Relaxed structures from a DFT study of an O vacancy near the interface of Si4O5N2 on Si(001)

They can include metastable forms and reference structures, such as a clean host or a free molecule. Learned potentials proposed many of the starting structures, and made any amorphous part.

A reaction's end (H8N22O53Si154), relaxed in r2SCAN:
237
Lattice="11.5491 0 0 0 11.5491 0 -0.5436 -0.5228 28.8671" pbc="T T T"
O 10.915 7.286 0.14
O 0.38 11.346 0.296
O 3.285 11.307 0.31
Si 9.298 3.821 0.527
Si 10.287 11.411 0.519
O 5.123 6.017 0.571
Si 4.556 7.533 0.627
Si 4.929 11.242 0.602
Si 2.189 3.552 0.663
Si 5.174 3.271 0.811
Si 9.474 7.442 0.989
Si 2.262 7.581 1.012
Si 1.832 11.344 1.115
Si 9.562 1.788 1.812
O 5.569 8.074 1.786
Si 5.461 5.23 2.014
Si 1.795 5.521 2.027
Si 9.552 9.567 1.966
Si 5.477 1.446 2.12
Si 1.837 1.817 2.236
Si 9.389 5.499 2.195
Si 5.534 9.656 2.261
Si 1.81 9.417 2.376
Si 7.577 1.716 3.254
Si 11.352 1.855 3.415
Si 7.394 5.593 3.388
Si 11.4 5.551 3.422
Si 7.61 9.643 3.384
Si 3.654 5.557 3.502
Si 11.336 9.449 3.52
Si 3.699 1.713 3.629
Si 3.692 9.556 3.724
Si 7.494 3.648 4.725
Si 7.498 7.596 4.693
Si 7.581 -0.071 4.812
Si 11.353 7.49 4.813
Si 11.362 11.444 4.787
Si 3.701 3.681 4.911
Si 11.378 3.7 4.861
Si 3.701 7.509 4.871
Si 3.646 11.435 5.047
Si 9.404 7.529 6.136
Si 9.474 -0.107 6.194
Si 1.748 3.683 6.236
Si 5.645 3.673 6.215
Si 9.411 3.7 6.161
Si 1.737 7.531 6.186
Si 5.644 7.552 6.182
Si 5.66 11.424 6.222
Si 1.672 11.432 6.253
Si 9.417 5.628 7.544
Si 1.711 9.473 7.537
Si 9.444 9.477 7.512
Si 1.729 1.781 7.614
Si 5.629 1.768 7.595
Si 9.453 1.794 7.573
Si 1.749 5.628 7.581
Si 5.65 5.626 7.556
Si 5.623 9.479 7.553
Si 3.684 1.76 8.927
Si 3.701 5.637 8.924
Si 11.356 5.635 8.929
Si 3.653 9.499 8.874
Si 7.541 9.493 8.917
Si 11.359 9.488 8.906
Si 7.538 1.765 8.952
Si 11.367 1.784 8.96
Si 7.535 5.633 8.957
Si -0.17 -0.155 10.316
Si 3.666 -0.162 10.29
Si 7.528 -0.153 10.329
Si -0.171 3.701 10.3
Si 3.69 3.683 10.273
Si 7.525 3.688 10.29
Si -0.17 7.592 10.278
Si 3.665 7.603 10.263
Si 7.536 7.588 10.29
Si 1.774 3.67 11.647
Si 5.601 3.695 11.649
Si 9.444 3.654 11.631
Si 9.469 7.616 11.638
Si 5.588 7.67 11.622
Si 1.769 -0.161 11.694
Si 5.569 -0.15 11.675
Si 9.463 -0.145 11.692
Si 1.751 7.572 11.664
Si 9.491 5.626 12.857
Si 5.544 5.71 12.868
Si 5.567 1.766 13.039
Si 1.762 5.601 12.976
Si 1.751 1.766 13.071
Si 9.452 1.77 13.071
Si 1.808 9.476 13.092
Si 5.621 9.535 13.125
Si 9.457 9.506 13.086
Si 7.527 5.791 14.06
Si -0.204 5.462 14.268
Si 3.697 5.691 14.329
Si 7.491 1.734 14.401
Si -0.147 9.442 14.418
Si -0.174 1.724 14.46
Si 3.673 1.825 14.459
Si 3.717 9.473 14.542
Si 7.566 9.638 14.528
Si 7.34 3.872 15.302
Si -0.113 7.389 15.551
Si 7.545 7.566 15.61
Si -0.179 -0.217 15.841
Si 3.731 -0.09 15.84
Si 3.619 3.826 15.769
Si -0.25 3.634 15.85
Si 3.736 7.492 15.898
Si 7.64 -0.007 16.08
Si 9.083 3.88 16.761
Si 5.637 4.459 16.819
Si 9.505 7.116 16.807
Si 5.79 6.816 16.96
Si 1.686 6.915 16.971
Si 1.748 0.152 17.076
H 1.739 1.651 17.118
Si 1.71 4.398 17.088
Si 5.592 -0.035 17.314
N 9.305 5.452 17.42
Si 9.699 -0.035 17.531
O 8.332 2.774 17.796
O 5.375 10.111 18.206
O 1.36 7.88 18.275
N 5.67 1.35 18.434
O 6.064 3.961 18.363
O 6.297 7.005 18.515
N 9.807 7.645 18.456
O 9.505 10.231 18.504
O 10.252 1.097 18.617
Si 6.925 2.604 18.616
O 1.985 3.722 18.568
Si 9.721 6.011 18.96
Si 1.855 -0.064 19.424
O 11.15 5.433 19.467
Si 9.437 8.945 19.485
Si 4.44 9.938 19.548
N 3.58 -0.1 19.615
O 3.428 8.664 19.569
Si 1.82 8.379 19.742
Si 4.557 1.324 19.792
Si 7.155 7.071 19.892
N 1.071 1.493 19.988
Si 1.94 3.044 20.044
N 7.836 8.663 20.049
Si 10.9 1.314 20.109
O 7.424 2.308 20.118
N 8.487 5.915 20.118
N 1.238 9.993 20.194
N 3.506 2.533 20.57
O 1.368 7.09 20.713
O 7.577 -0.308 20.836
Si 0.45 5.691 20.833
O 10.412 9.057 20.831
O 5.425 9.704 20.805
O 10.156 2.502 20.935
H 6.155 6.839 20.935
O 1.337 4.29 20.997
O 10.709 0.017 21.053
Si 7.023 9.738 21.085
Si 7.053 1.18 21.246
N 5.376 1.153 21.349
Si -0.034 10.19 21.382
Si 9.002 5.637 21.723
N 10.735 5.848 22.025
H 2.902 0.52 22.057
Si 3.884 1.61 22.067
O 8.591 4.157 22.221
Si 9.236 2.684 22.283
O 7.984 1.66 22.475
O 8.1 6.691 22.556
O 7.264 9.249 22.622
H 9.314 -0.407 22.907
Si 7.205 7.789 23.317
H 9.217 10.539 23.324
O 5.628 7.369 23.357
O 3.923 2.035 23.64
O 10.134 2.486 23.599
H 1.236 4.735 23.703
Si 10.925 6.142 23.713
O 10.716 7.728 24.045
Si 0.968 10.843 23.958
O 2.466 -0.086 24.306
N 0.836 5.457 24.29
O 3.222 8.061 24.28
H 7.061 4.352 24.35
O -0.013 0.486 24.461
O 9.623 5.503 24.462
Si 4.693 7.484 24.671
Si 3.536 1.007 24.887
Si 10.493 1.632 24.917
N 7.807 7.732 24.921
N 0.854 9.44 24.966
N 7.09 4.937 25.174
Si 8.364 6.072 25.317
Si 10.887 8.731 25.316
O 4.874 0.236 25.389
O 4.579 6.013 25.38
Si 2.175 8.484 25.464
O 9.78 9.883 25.504
O 9.232 0.904 25.631
N 5.348 8.611 25.798
Si 1.336 5.534 25.942
O -0.45 2.703 25.96
Si 7.03 8.823 26.028
N 7.253 10.546 26.012
O 3.006 1.92 26.118
Si 5.713 5.132 26.171
O 1.81 7.064 26.172
Si 8.881 11.005 26.27
O 2.455 4.443 26.369
Si 5.898 -0.094 26.624
O 2.912 9.384 26.579
O 10.92 7.881 26.687
N 5.074 3.657 26.783
N 8.86 6.163 26.937
Si 3.38 3.261 26.994
N -0.01 5.226 26.982
Si 4.398 9.101 27.133
O 6.457 1.286 27.271
Si -0.396 3.577 27.317
O 6.282 6.022 27.419
Si 10.458 6.493 27.405
O 7.42 8.377 27.548
N 5.056 10.53 27.849
Si 6.053 2.734 27.915
Si 7.613 6.795 27.944
O 9.175 11.007 27.867
O 0.684 2.824 28.238
O 9.833 3.54 28.216
O 4.306 7.886 28.18
O 7.397 3.427 28.485
H 1.205 7.293 28.519
N 3.168 2.97 28.713

A reaction's end (H8N22O53Si154), relaxed in r2SCAN:
237
Lattice="11.5491 0 0 0 11.5491 0 -0.5436 -0.5228 28.8671" pbc="T T T"
O 10.953 7.453 0.187
O 0.422 11.385 0.312
O 3.329 11.36 0.32
Si 10.33 11.457 0.509
Si 2.215 3.628 0.629
Si 9.345 3.944 0.643
O 5.182 6.087 0.592
Si 4.604 7.601 0.631
Si 4.973 11.314 0.623
Si 5.246 3.363 0.866
Si 9.502 7.531 1.026
Si 2.303 7.64 1.006
Si 1.875 11.392 1.123
Si 9.581 1.839 1.807
O 5.603 8.139 1.802
Si 1.797 5.577 2.011
Si 9.562 9.644 1.991
Si 5.503 1.511 2.137
Si 5.494 5.318 2.053
Si 1.848 1.881 2.204
Si 9.382 5.607 2.277
Si 5.556 9.717 2.284
Si 1.835 9.461 2.378
Si 7.601 1.755 3.263
Si 11.37 1.884 3.404
Si 11.419 5.598 3.44
Si 7.392 5.665 3.449
Si 7.623 9.694 3.408
Si 3.65 5.597 3.5
Si 11.357 9.483 3.52
Si 3.7 1.758 3.617
Si 3.705 9.588 3.733
Si 7.5 3.68 4.733
Si 7.496 7.654 4.73
Si 11.372 -0.077 4.782
Si 7.586 -0.029 4.827
Si 11.362 7.526 4.822
Si 3.7 3.712 4.906
Si 11.383 3.724 4.854
Si 3.698 7.537 4.875
Si 3.642 -0.077 5.037
Si 9.409 7.543 6.143
Si 1.671 -0.111 6.247
Si 5.652 -0.113 6.215
Si 9.482 -0.099 6.192
Si 1.747 3.688 6.23
Si 5.642 3.679 6.21
Si 9.417 3.707 6.16
Si 1.737 7.543 6.19
Si 5.633 7.567 6.193
Si 5.641 5.626 7.549
Si 9.413 5.629 7.539
Si 1.702 9.477 7.533
Si 9.438 9.482 7.512
Si 1.717 1.778 7.603
Si 5.616 1.768 7.588
Si 9.449 1.793 7.568
Si 1.737 5.628 7.572
Si 5.604 9.488 7.551
Si 3.667 1.728 8.91
Si 7.526 1.739 8.935
Si 3.686 5.615 8.908
Si 7.524 5.611 8.945
Si 11.347 5.614 8.921
Si 3.636 9.477 8.867
Si 7.526 9.473 8.905
Si 11.349 9.468 8.901
Si 11.357 1.76 8.952
Si 3.663 3.649 10.238
Si 3.642 7.572 10.248
Si -0.19 -0.186 10.307
Si 7.505 -0.184 10.315
Si -0.189 3.672 10.286
Si 7.504 3.655 10.268
Si -0.189 7.564 10.268
Si 7.513 7.559 10.275
Si 3.639 11.353 10.276
Si 1.758 3.612 11.619
Si 5.567 3.636 11.605
Si 9.42 3.601 11.605
Si 5.561 7.617 11.604
Si 9.444 7.567 11.622
Si 5.54 -0.209 11.652
Si 9.437 -0.2 11.674
Si 1.729 7.518 11.651
Si 1.745 11.328 11.681
Si 5.494 5.635 12.822
Si 9.455 5.567 12.828
Si 1.735 5.532 12.945
Si 1.728 1.704 13.041
Si 5.522 1.709 12.994
Si 9.421 1.711 13.041
Si 1.773 9.411 13.085
Si 9.422 9.447 13.072
Si 5.584 9.473 13.107
Si 7.471 5.694 14.004
Si -0.233 5.358 14.224
Si 7.44 1.66 14.341
Si 3.663 5.603 14.302
Si -0.198 1.635 14.416
Si 3.643 1.742 14.432
Si -0.188 9.348 14.407
Si 3.683 9.395 14.531
Si 7.524 9.56 14.509
Si 7.295 3.78 15.256
Si -0.174 7.269 15.514
Si 7.451 7.454 15.547
Si 3.573 3.73 15.74
Si 3.696 -0.169 15.826
Si -0.29 3.523 15.813
Si -0.209 11.253 15.806
Si 3.686 7.396 15.869
Si 7.569 -0.057 16.024
Si 9.03 3.714 16.722
Si 9.395 6.901 16.678
Si 5.594 4.351 16.775
Si 5.726 6.698 16.938
Si 1.634 6.786 16.921
Si 1.713 0.084 17.053
H 1.697 1.581 17.081
Si 1.662 4.275 17.068
Si 5.542 -0.109 17.32
Si 9.614 -0.083 17.428
N 9.237 5.272 17.399
O 8.262 2.608 17.744
O 1.342 7.748 18.229
O 5.329 10.043 18.221
O 6.03 3.864 18.318
N 9.611 7.508 18.276
O 9.286 10.13 18.287
N 5.612 1.258 18.458
O 6.217 6.816 18.506
O 10.191 0.951 18.599
Si 6.871 2.505 18.605
O 1.923 3.592 18.55
Si 9.633 5.921 18.917
Si 9.198 8.822 19.214
Si 1.807 -0.168 19.398
O 11.082 5.42 19.457
O 3.415 8.572 19.554
Si 4.403 9.864 19.569
N 3.522 -0.192 19.662
Si 1.812 8.265 19.681
Si 4.503 1.236 19.827
Si 7.066 6.958 19.884
N 7.657 8.593 19.917
N 1.011 1.362 19.982
Si 1.87 2.931 20.039
Si 10.843 1.143 20.095
O 7.393 2.276 20.112
N 8.458 5.864 20.143
N 1.162 9.857 20.071
O 10.235 8.817 20.464
N 3.443 2.448 20.588
O 1.376 6.996 20.674
O 7.534 -0.347 20.764
Si 0.418 5.632 20.81
O 5.372 9.666 20.848
O 10.144 2.333 20.947
O 10.623 -0.202 20.975
O 1.256 4.197 20.959
H 6.097 6.73 20.956
Si 6.988 9.695 21.026
Si -0.255 9.874 21.063
Si 7.047 1.139 21.239
N 5.364 1.123 21.365
Si 9.026 5.6 21.75
N 10.761 5.862 22.048
Si 3.901 1.617 22.119
H 2.944 0.514 22.239
Si 9.281 2.584 22.316
O 8.702 4.091 22.254
H 0.005 9.449 22.427
O 7.995 1.592 22.474
O 7.386 9.239 22.541
O 8.104 6.644 22.583
H 0.862 -0.182 23.016
Si 7.274 7.819 23.313
O 5.683 7.463 23.369
O 10.234 2.342 23.601
O 4.027 2.171 23.652
Si 11.009 6.187 23.734
H 1.274 4.702 23.813
O 10.892 7.771 24.12
N 0.908 5.486 24.338
O 3.288 8.175 24.299
Si 1.141 -0.298 24.448
H 7.15 4.431 24.397
O 9.689 5.584 24.476
O 2.692 0.088 24.674
Si 4.753 7.579 24.687
N 7.882 7.817 24.917
Si 3.745 1.256 25.006
N 0.932 9.64 25.033
Si 10.483 1.807 25.109
O 0.195 0.8 25.177
N 7.175 5.029 25.212
Si 8.448 6.165 25.342
Si 10.974 8.877 25.314
O 4.66 6.106 25.398
O 9.844 10.034 25.362
O 5.102 0.529 25.478
Si 2.244 8.638 25.471
O 9.195 1.018 25.68
N 5.419 8.7 25.811
O 10.767 3.076 26.049
Si 1.4 5.679 25.988
Si 7.099 8.907 26.031
N 7.321 10.624 26.038
O 1.805 7.232 26.144
Si 8.947 -0.474 26.249
O 3.118 2.175 26.164
Si 5.801 5.239 26.201
O 2.566 4.674 26.495
O 3 9.486 26.61
Si 6.029 0.023 26.717
O 10.922 8.105 26.74
N 5.183 3.777 26.857
N 8.942 6.278 26.961
Si 3.478 3.465 27.086
N 0.067 5.432 27.054
Si 4.482 9.188 27.153
O 6.595 1.363 27.44
Si -0.382 3.814 27.419
O 6.352 6.141 27.443
Si 10.52 6.692 27.446
O 7.496 8.475 27.554
O 9.281 11.009 27.835
N 5.133 10.617 27.88
Si 6.162 2.846 27.986
Si 7.686 6.898 27.964
O 0.796 2.955 28.118
O 4.37 7.967 28.195
O 7.537 3.549 28.474
O 10.031 3.817 28.542
H 1.262 7.376 28.513
N 3.242 3.087 28.774

A reaction's end (H8N22O53Si154), relaxed in HSE06:
237
Lattice="11.5491 0 0 0 11.5491 0 -0.5436 -0.5228 28.8671" pbc="T T T"
O 10.914 7.292 0.123
O 0.38 11.345 0.313
O 3.28 11.302 0.327
Si 9.296 3.809 0.533
Si 10.288 11.403 0.51
O 5.123 6.026 0.594
Si 4.922 11.239 0.611
Si 2.187 3.562 0.668
Si 4.551 7.537 0.655
Si 5.16 3.281 0.818
Si 9.48 7.44 0.979
Si 2.259 7.578 1.042
Si 1.829 11.344 1.129
Si 9.562 1.779 1.815
O 5.564 8.079 1.81
Si 5.456 5.235 2.03
Si 9.554 9.563 1.966
Si 5.469 1.451 2.122
Si 1.797 5.518 2.05
Si 1.838 1.822 2.239
Si 9.391 5.498 2.193
Si 5.53 9.66 2.276
Si 1.807 9.42 2.393
Si 7.574 1.715 3.254
Si 11.352 1.853 3.417
Si 11.396 5.548 3.432
Si 7.397 5.593 3.393
Si 7.612 9.643 3.386
Si 3.653 5.56 3.52
Si 11.331 9.449 3.528
Si 3.697 1.716 3.636
Si 3.689 9.561 3.738
Si 7.495 3.646 4.726
Si 7.499 7.598 4.696
Si 7.581 -0.07 4.814
Si 11.351 7.489 4.819
Si 11.36 11.445 4.791
Si 3.702 3.68 4.92
Si 11.375 3.697 4.866
Si 3.7 7.513 4.882
Si 3.644 11.441 5.057
Si 9.402 7.529 6.14
Si 9.473 -0.105 6.196
Si 1.747 3.682 6.24
Si 5.648 3.672 6.218
Si 9.409 3.698 6.165
Si 1.734 7.532 6.191
Si 5.646 7.554 6.186
Si 5.662 11.425 6.225
Si 1.668 11.433 6.258
Si 9.417 5.628 7.545
Si 1.71 9.474 7.54
Si 9.443 9.479 7.512
Si 1.727 1.781 7.617
Si 5.631 1.768 7.598
Si 9.453 1.794 7.576
Si 1.747 5.628 7.584
Si 5.651 5.627 7.557
Si 5.624 9.482 7.555
Si 3.684 1.759 8.926
Si 3.701 5.638 8.923
Si 11.355 5.636 8.929
Si 3.653 9.5 8.873
Si 7.542 9.495 8.918
Si 11.358 9.49 8.906
Si 7.539 1.765 8.954
Si 11.367 1.784 8.962
Si 7.535 5.635 8.958
Si -0.17 -0.155 10.316
Si 3.666 -0.162 10.289
Si 7.529 -0.153 10.331
Si -0.171 3.702 10.298
Si 3.691 3.684 10.269
Si 7.526 3.688 10.288
Si -0.17 7.593 10.276
Si 3.665 7.605 10.261
Si 7.536 7.59 10.289
Si 1.775 3.672 11.642
Si 5.603 3.694 11.643
Si 9.445 3.655 11.627
Si 9.47 7.619 11.636
Si 5.587 7.672 11.618
Si 1.769 -0.16 11.693
Si 5.57 -0.15 11.673
Si 9.464 -0.144 11.691
Si 1.75 7.574 11.661
Si 9.492 5.628 12.849
Si 5.545 5.709 12.858
Si 5.569 1.767 13.033
Si 1.763 5.603 12.969
Si 1.752 1.769 13.065
Si 9.453 1.772 13.066
Si 1.807 9.477 13.09
Si 5.622 9.534 13.123
Si 9.457 9.507 13.086
Si 7.527 5.79 14.047
Si -0.203 5.463 14.26
Si 3.7 5.691 14.319
Si 7.492 1.733 14.395
Si 3.674 1.828 14.449
Si -0.147 9.444 14.417
Si -0.173 1.728 14.454
Si 3.717 9.472 14.538
Si 7.566 9.639 14.526
Si 7.342 3.874 15.29
Si -0.111 7.387 15.546
Si 7.549 7.56 15.598
Si -0.178 -0.209 15.834
Si 3.729 -0.086 15.829
Si -0.253 3.639 15.84
Si 3.619 3.828 15.756
Si 3.743 7.486 15.886
Si 7.637 -0.004 16.076
Si 9.078 3.88 16.756
Si 5.637 4.459 16.802
Si 9.504 7.106 16.799
Si 5.797 6.813 16.952
Si 1.694 6.909 16.956
Si 1.75 0.176 17.061
H 1.738 1.676 17.079
Si 1.711 4.395 17.075
Si 5.582 -0.026 17.309
N 9.304 5.448 17.42
Si 9.698 -0.034 17.526
O 8.32 2.769 17.781
O 5.359 10.123 18.193
O 6.055 3.954 18.342
O 1.378 7.87 18.261
N 5.66 1.353 18.429
N 9.799 7.643 18.444
O 6.308 7.007 18.503
O 9.504 10.221 18.479
O 10.245 1.081 18.629
Si 6.916 2.603 18.606
O 1.978 3.719 18.554
Si 9.714 6.015 18.958
Si 1.851 -0.053 19.409
O 11.142 5.443 19.465
Si 9.441 8.947 19.47
Si 4.439 9.947 19.542
N 3.575 -0.095 19.615
O 3.425 8.677 19.56
Si 1.819 8.387 19.725
Si 4.551 1.328 19.789
Si 7.16 7.083 19.883
N 1.064 1.496 19.98
Si 1.933 3.049 20.032
N 7.844 8.672 20.041
Si 10.893 1.306 20.118
O 7.412 2.31 20.108
N 8.486 5.927 20.119
N 1.222 10.003 20.16
N 3.499 2.537 20.562
O 1.363 7.102 20.701
O 7.575 -0.298 20.84
Si 0.447 5.702 20.823
O 10.415 9.068 20.813
O 5.443 9.706 20.781
O 10.152 2.493 20.942
H 6.155 6.857 20.925
O 1.337 4.303 20.979
O 10.704 0.021 21.08
Si 7.035 9.745 21.079
Si 7.047 1.188 21.241
N 5.369 1.163 21.342
Si -0.031 10.195 21.368
Si 9 5.645 21.724
N 10.735 5.857 22.019
H 2.883 0.546 22.055
Si 3.88 1.623 22.061
H 3.069 9.928 22.138
O 8.6 4.161 22.212
Si 9.231 2.683 22.285
O 7.974 1.667 22.471
H 3.251 9.299 22.488
O 8.088 6.692 22.556
O 7.292 9.262 22.616
Si 7.206 7.803 23.314
O 5.623 7.405 23.36
O 3.931 2.035 23.635
O 10.117 2.491 23.609
H 1.27 4.785 23.684
Si 10.924 6.149 23.706
O 10.718 7.735 24.025
Si 0.958 10.842 23.95
O 2.434 -0.048 24.31
N 0.829 5.46 24.292
O 3.217 8.021 24.315
O -0.055 0.465 24.433
H 7.066 4.347 24.352
O 9.62 5.52 24.453
Si 4.701 7.475 24.687
Si 3.53 1.018 24.885
Si 10.477 1.622 24.915
N 7.793 7.733 24.922
N 0.855 9.437 24.958
N 7.098 4.93 25.175
Si 8.359 6.077 25.309
Si 10.877 8.737 25.294
O 4.853 0.228 25.397
O 4.602 5.999 25.375
Si 2.163 8.472 25.48
O 9.764 9.889 25.451
O 9.212 0.893 25.62
N 5.339 8.602 25.818
Si 1.325 5.53 25.943
O -0.464 2.674 25.975
Si 7.019 8.818 26.036
N 7.241 10.54 26.023
O 3.013 1.939 26.113
Si 5.728 5.122 26.176
O 1.786 7.06 26.191
Si 8.875 10.993 26.256
O 2.454 4.453 26.373
Si 5.88 -0.102 26.629
O 2.905 9.371 26.589
O 10.9 7.884 26.663
N 5.076 3.658 26.793
N 8.856 6.164 26.927
Si 3.38 3.273 26.997
N -0.028 5.218 26.969
Si 4.388 9.093 27.149
O 6.428 1.278 27.278
Si -0.409 3.57 27.317
O 6.289 6.012 27.425
Si 10.452 6.496 27.39
O 7.417 8.369 27.55
O 9.197 10.983 27.849
Si 6.042 2.726 27.925
Si 7.618 6.79 27.939
N 5.044 10.523 27.858
O 9.824 3.533 28.219
O 4.293 7.892 28.209
O 0.676 2.845 28.25
O 7.391 3.395 28.503
H 1.204 7.272 28.546
N 3.162 2.983 28.715

A reaction's end (H8N22O53Si154), relaxed in HSE06:
237
Lattice="11.5491 0 0 0 11.5491 0 -0.5436 -0.5228 28.8671" pbc="T T T"
O 10.955 7.436 0.183
O 0.418 11.389 0.341
O 3.326 11.358 0.34
Si 10.328 11.458 0.534
Si 2.215 3.634 0.644
Si 9.345 3.93 0.648
O 5.184 6.094 0.615
Si 4.968 11.311 0.633
Si 4.605 7.604 0.659
Si 5.229 3.37 0.874
Si 9.509 7.526 1.022
Si 2.304 7.635 1.033
Si 1.873 11.394 1.141
Si 9.583 1.837 1.829
O 5.596 8.14 1.833
Si 1.802 5.574 2.035
Si 9.567 9.637 2.002
Si 5.498 1.514 2.143
Si 5.49 5.319 2.069
Si 1.853 1.884 2.219
Si 9.389 5.603 2.277
Si 5.553 9.72 2.301
Si 1.833 9.462 2.394
Si 7.598 1.753 3.271
Si 11.374 1.885 3.418
Si 7.626 9.691 3.415
Si 3.652 5.598 3.518
Si 11.42 5.596 3.451
Si 7.398 5.66 3.454
Si 11.356 9.481 3.534
Si 3.703 1.758 3.63
Si 3.704 9.591 3.748
Si 7.501 3.676 4.739
Si 7.498 7.651 4.733
Si 11.372 -0.077 4.79
Si 7.586 -0.031 4.832
Si 11.362 7.524 4.832
Si 3.703 3.712 4.918
Si 11.383 3.724 4.865
Si 3.698 7.539 4.886
Si 3.641 -0.074 5.049
Si 9.408 7.541 6.148
Si 9.482 -0.099 6.196
Si 1.748 3.688 6.238
Si 5.644 3.678 6.218
Si 9.415 3.705 6.165
Si 1.736 7.542 6.197
Si 5.636 7.566 6.198
Si 5.654 11.435 6.22
Si 1.669 -0.111 6.255
Si 9.411 5.628 7.542
Si 1.7 9.477 7.537
Si 9.438 9.482 7.513
Si 1.714 1.778 7.608
Si 5.617 1.766 7.591
Si 9.448 1.792 7.571
Si 1.737 5.628 7.577
Si 5.641 5.626 7.553
Si 5.605 9.487 7.553
Si 3.666 1.726 8.909
Si 7.526 1.737 8.937
Si 3.686 5.616 8.909
Si 7.523 5.612 8.947
Si 11.344 5.615 8.922
Si 3.636 9.477 8.867
Si 7.526 9.473 8.905
Si 11.347 9.469 8.901
Si 11.355 1.76 8.954
Si 3.661 3.648 10.234
Si 3.64 7.573 10.246
Si -0.192 -0.187 10.306
Si 7.505 -0.186 10.314
Si -0.191 3.672 10.284
Si 7.503 3.655 10.264
Si -0.191 7.565 10.266
Si 7.512 7.56 10.274
Si 3.637 11.352 10.275
Si 5.539 -0.21 11.647
Si 1.756 3.612 11.613
Si 5.566 3.633 11.597
Si 9.418 3.601 11.6
Si 1.726 7.519 11.647
Si 5.559 7.618 11.598
Si 9.443 7.57 11.619
Si 9.436 -0.2 11.672
Si 1.742 11.328 11.678
Si 5.491 5.632 12.807
Si 9.455 5.568 12.819
Si 1.733 5.533 12.937
Si 1.725 1.705 13.034
Si 5.52 1.709 12.985
Si 9.418 1.713 13.035
Si 1.769 9.41 13.08
Si 9.419 9.447 13.069
Si 5.583 9.472 13.102
Si 7.467 5.693 13.986
Si -0.235 5.359 14.215
Si 7.436 1.66 14.331
Si 3.664 5.599 14.286
Si -0.202 1.639 14.407
Si 3.641 1.741 14.42
Si -0.191 9.348 14.401
Si 3.68 9.392 14.522
Si 7.519 9.561 14.504
Si 7.294 3.783 15.241
Si -0.177 7.267 15.508
Si 7.449 7.448 15.528
Si 3.571 3.73 15.722
Si 3.689 -0.168 15.811
Si -0.295 3.528 15.801
Si 3.691 7.388 15.85
Si -0.215 11.258 15.794
Si 7.559 -0.053 16.015
Si 9.023 3.717 16.713
Si 9.387 6.891 16.665
Si 5.59 4.352 16.755
Si 5.729 6.694 16.925
Si 1.642 6.777 16.899
Si 1.707 0.105 17.031
H 1.691 1.603 17.037
Si 1.662 4.273 17.049
Si 5.527 -0.102 17.313
Si 9.604 -0.08 17.414
N 9.235 5.27 17.396
O 8.247 2.605 17.722
O 1.37 7.733 18.211
O 5.315 10.056 18.214
O 6.019 3.859 18.294
N 9.585 7.51 18.259
O 9.264 10.128 18.254
N 5.595 1.265 18.445
O 1.92 3.599 18.533
O 6.223 6.819 18.489
O 10.182 0.941 18.593
Si 6.858 2.503 18.586
Si 9.62 5.931 18.911
Si 9.182 8.831 19.193
Si 1.801 -0.156 19.374
O 11.069 5.439 19.454
N 3.512 -0.181 19.648
O 3.415 8.582 19.551
Si 4.395 9.878 19.563
Si 1.815 8.269 19.66
Si 4.491 1.246 19.815
Si 7.063 6.968 19.871
N 7.649 8.604 19.91
N 1.004 1.372 19.958
Si 1.861 2.942 20.021
N 1.159 9.863 20.032
Si 10.84 1.142 20.084
O 7.381 2.27 20.09
N 8.452 5.88 20.141
O 10.231 8.834 20.428
N 3.429 2.454 20.579
O 1.368 7.009 20.659
O 7.523 -0.343 20.778
Si 0.411 5.648 20.799
O 5.365 9.68 20.838
O 10.135 2.318 20.948
O 1.247 4.211 20.937
H 6.088 6.741 20.941
O 10.639 -0.202 20.967
Si 6.977 9.698 21.023
Si -0.249 9.872 21.032
Si 7.031 1.147 21.226
N 5.349 1.135 21.347
Si 9.024 5.611 21.746
N 10.759 5.88 22.043
Si 3.889 1.62 22.108
H 2.929 0.519 22.23
O 8.714 4.097 22.236
Si 9.269 2.584 22.309
H 0.018 9.432 22.391
O 7.969 1.614 22.46
O 7.367 9.229 22.534
O 8.09 6.641 22.581
H 0.905 -0.244 22.995
Si 7.261 7.814 23.311
O 5.672 7.46 23.377
O 4.028 2.158 23.645
O 10.201 2.333 23.603
Si 11.002 6.199 23.731
H 1.271 4.722 23.798
O 10.887 7.78 24.122
N 0.894 5.489 24.336
O 3.289 8.163 24.317
Si 1.155 -0.323 24.434
H 7.146 4.432 24.403
O 9.68 5.596 24.465
O 2.696 0.084 24.675
Si 4.755 7.573 24.702
N 7.869 7.818 24.915
Si 3.752 1.249 25.002
N 0.938 9.627 25.045
O 0.19 0.777 25.123
Si 10.484 1.788 25.099
N 7.175 5.029 25.216
Si 8.443 6.171 25.337
Si 10.979 8.869 25.329
O 4.67 6.102 25.411
O 9.844 10.017 25.402
O 5.104 0.516 25.478
Si 2.245 8.62 25.488
O 9.21 1.001 25.7
N 5.416 8.695 25.826
O 10.804 3.045 26.042
Si 1.392 5.664 25.985
Si 7.096 8.904 26.037
N 7.321 10.621 26.057
O 3.138 2.169 26.164
Si 5.808 5.236 26.212
O 1.806 7.212 26.153
Si 8.949 11.066 26.277
O 2.556 4.654 26.479
O 2.998 9.461 26.629
Si 6.021 0.017 26.725
O 10.94 8.083 26.743
N 5.182 3.78 26.87
N 8.945 6.282 26.952
Si 3.478 3.462 27.086
N 0.061 5.411 27.051
Si 4.483 9.179 27.171
O 6.571 1.36 27.448
Si -0.386 3.792 27.416
Si 10.523 6.677 27.445
O 6.364 6.131 27.454
O 7.498 8.468 27.554
N 5.125 10.613 27.89
O 9.274 11.009 27.864
Si 6.147 2.841 28
Si 7.696 6.896 27.96
O 0.781 2.954 28.149
O 4.377 7.973 28.228
O 7.517 3.527 28.512
O 10.001 3.788 28.509
H 1.263 7.351 28.535
N 3.233 3.096 28.775
